Relaxed structures: F-43m InP(110) on P21/c As2S3(010)

2 cells of InP(110) on 1 of As2S3(010), with [1-10] along [100]; the film is strained by +2.3% and −2.6% in the plane and +0.7% along its normal. The learned potential PET-MAD placed the film on the substrate, for up to three pairs of terminations. DFT then relaxed up to 6 Å on each side of the interface, with the rest of the substrate held and the rest of the film rigid, and the same atoms of each slab alone.

The interface (16 As, 22 In, 22 P and 24 S atoms), relaxed in r2SCAN+rVV10:
84
Lattice="4.2578 0 0 -0.0884 11.4716 0 0 0 53.76" pbc="T T F"
S 0.107 9.723 6.596
S 0.158 4.653 6.691
As 1.598 11.314 7.273
As 1.663 3.079 7.373
S 2.47 7.175 7.596
S 0.378 1.438 8.318
As 3.77 5.612 8.633
As 3.75 8.818 8.574
S 2.23 10.385 9.221
S 2.284 4.006 9.347
S 2.025 7.484 11.404
S 2.08 1.14 11.584
As 0.55 5.888 12.134
As 0.57 2.692 12.258
S 3.926 10.07 12.401
S 1.842 4.334 13.237
As 2.655 8.428 13.38
As 2.724 0.152 13.504
S 4.164 6.875 14.054
S 4.198 1.748 14.234
S -0.028 9.724 16.209
S 0.005 4.596 16.388
As 1.446 11.32 16.939
As 1.515 3.043 17.062
S 2.328 7.137 17.206
S 0.243 1.402 18.041
As 3.599 8.779 18.185
As 3.619 5.584 18.309
S 2.09 10.332 18.859
S 2.145 3.988 19.039
S 2.07 7.489 21.085
S 2.155 1.173 21.188
As 0.585 5.938 21.765
As 0.641 2.675 21.901
S 3.952 10.058 22.198
S 1.942 4.362 22.701
As 2.718 0.205 23.159
As 2.625 8.454 23.175
S 0.005 6.925 23.808
S 0.01 1.728 23.954
P 2.423 10.013 25.823
P 2.226 4.102 25.875
In 0.091 5.398 26.265
In 0.3 11.335 26.288
P 0.196 7.227 28.047
In 2.333 8.646 28.031
In 2.333 2.948 28.106
P 0.219 1.512 28.176
In 0.232 0.011 30.235
P 2.347 4.381 30.219
In 0.215 5.806 30.196
P 2.276 10.063 30.173
P 0.226 1.497 32.3
In 2.352 2.916 32.3
P 0.182 7.233 32.3
In 2.308 8.652 32.3
In 0.245 0.048 34.394
P 2.333 4.365 34.395
In 0.201 5.784 34.394
P 2.289 10.101 34.395
P 0.226 1.497 36.489
In 2.352 2.916 36.489
P 0.182 7.233 36.489
In 2.308 8.652 36.489
In 0.245 0.048 38.584
P 2.333 4.365 38.584
In 0.201 5.784 38.584
P 2.289 10.101 38.584
P 0.226 1.497 40.679
In 2.352 2.916 40.679
P 0.182 7.233 40.679
In 2.308 8.652 40.679
In 0.243 0.025 42.739
In 0.199 5.761 42.739
P 2.33 4.335 42.796
P 2.286 10.07 42.796
P 0.217 1.49 44.845
P 0.173 7.226 44.845
In 2.341 2.899 44.938
In 2.297 8.635 44.938
In 0.204 5.369 46.54
In 0.16 11.104 46.54
P 2.331 4.17 47.176
P 2.287 9.906 47.176

The strained slab of F-43m InP(110) alone (22 In and 22 P atoms), relaxed in r2SCAN+rVV10:
44
Lattice="4.2578 0 0 -0.0884 11.4716 0 0 0 34.56" pbc="T T F"
P 2.332 4.161 6.577
P 2.288 9.898 6.577
In 0.202 5.359 7.224
In 0.158 11.095 7.225
In 2.348 2.908 8.816
In 2.304 8.644 8.815
P 0.223 1.488 8.923
P 0.179 7.223 8.923
In 0.244 0.02 11.024
P 2.332 4.329 10.972
In 0.2 5.756 11.023
P 2.288 10.065 10.972
P 0.224 1.49 13.091
In 2.35 2.908 13.091
P 0.18 7.225 13.091
In 2.305 8.644 13.091
In 0.243 0.04 15.186
P 2.331 4.357 15.186
In 0.199 5.776 15.186
P 2.286 10.093 15.186
P 0.224 1.49 17.281
In 2.35 2.908 17.281
P 0.18 7.225 17.281
In 2.305 8.644 17.281
In 0.243 0.04 19.375
P 2.331 4.357 19.376
In 0.199 5.776 19.375
P 2.286 10.093 19.376
P 0.224 1.49 21.47
In 2.35 2.908 21.47
P 0.18 7.225 21.47
In 2.305 8.644 21.47
In 0.241 0.018 23.53
In 0.196 5.754 23.53
P 2.328 4.327 23.588
P 2.283 10.063 23.588
P 0.215 1.482 25.636
P 0.17 7.218 25.636
In 2.339 2.892 25.729
In 2.295 8.627 25.729
In 0.202 5.361 27.331
In 0.157 11.097 27.331
P 2.329 4.162 27.968
P 2.284 9.898 27.968
